Relaxed structures from a DFT study of a free-standing (101) film of 5 cation layers cut from rutile (P42/mnm) GeO2; bare

They can include metastable forms, forms that only their symmetry keeps from distorting, and reference structures, such as a clean host or a free molecule. Many lattices were held, and may come from another functional. Learned potentials proposed many of the starting structures, and made any amorphous part.

A film (10 Ge and 20 O atoms), relaxed in r2SCAN+rVV10:
30
Lattice="4.4042 0 0 0 5.2593 0 0 0 25.7" pbc="T T F"
O 3.821 4.199 6.99
O 3.671 1.571 7.077
Ge 4.333 2.876 8.039
Ge 4.282 0.264 8.068
O 1.158 1.573 8.703
O 0.925 4.214 8.93
O 3.265 0.21 9.636
O 3.38 2.848 9.652
Ge 2.171 1.543 10.325
Ge 0.002 4.154 10.554
O 0.964 0.373 11.22
O 1.271 2.966 11.224
O 3.129 1.67 12.032
O 3.487 4.312 12.12
Ge 0.008 0.544 12.846
Ge 2.21 3.056 12.855
O 1.285 4.548 13.581
O 0.927 1.931 13.668
O 3.473 0.634 14.476
O 3.167 3.227 14.48
Ge 2.204 4.705 15.147
Ge 4.374 2.057 15.375
O 1.178 0.752 16.048
O 1.063 3.391 16.064
O 3.128 4.645 16.77
O 3.361 2.028 16.997
Ge 2.08 3.336 17.633
Ge 2.131 0.725 17.661
O 1.47 2.03 18.624
O 1.619 4.661 18.71

A film (10 Ge and 20 O atoms), relaxed in r2SCAN+rVV10:
30
Lattice="4.4042 0 0 0 5.2593 0 0 0 25.6" pbc="T T F"
O 2.801 1.544 7.025
O 2.932 4.176 7.101
Ge 2.272 0.22 8.067
Ge 2.327 2.87 8.094
O 1.044 4.179 8.736
O 1.277 1.563 8.951
O 3.224 0.191 9.683
O 3.345 2.814 9.667
Ge 0.029 4.15 10.365
Ge 2.203 1.504 10.573
O 0.927 0.328 11.241
O 1.246 2.982 11.243
O 3.502 4.27 12.084
O 3.104 1.646 12.154
Ge 0.014 0.441 12.879
Ge 2.185 3.13 12.875
O 0.878 1.939 13.63
O 1.326 4.578 13.648
O 3.515 0.549 14.538
O 3.1 3.191 14.531
Ge 4.367 2.036 15.285
Ge 2.255 4.664 15.308
O 1.278 0.864 15.992
O 0.935 3.494 15.989
O 3.609 2.125 17.019
O 3.004 4.753 17.036
Ge 1.852 0.74 17.71
Ge 0.348 3.369 17.705
O 1.454 2.216 18.574
O 0.75 4.842 18.575

A film (10 Ge and 20 O atoms), relaxed in r2SCAN+rVV10:
30
Lattice="4.4042 0 0 0 5.2593 0 0 0 25.3" pbc="T T F"
O 3.653 1.303 6.978
O 2.958 3.932 6.978
Ge 2.528 0.152 7.834
Ge 4.083 2.781 7.834
O 1.407 1.448 8.501
O 0.8 4.078 8.501
O 3.109 0.054 9.554
O 3.501 2.683 9.554
Ge 2.162 1.536 10.236
Ge 0.044 4.166 10.236
O 0.874 0.406 10.98
O 1.332 3.036 10.98
O 3.052 1.61 11.913
O 3.559 4.24 11.913
Ge 0.002 0.481 12.651
Ge 2.204 3.111 12.651
O 0.85 1.98 13.389
O 1.357 4.61 13.389
O 3.535 0.554 14.322
O 3.076 3.184 14.321
Ge 4.364 2.054 15.065
Ge 2.246 4.683 15.065
O 1.3 0.908 15.747
O 0.906 3.537 15.747
O 3.608 2.142 16.801
O 3.003 4.771 16.8
Ge 1.883 0.813 17.466
Ge 0.324 3.442 17.467
O 1.45 2.291 18.322
O 0.757 4.921 18.322
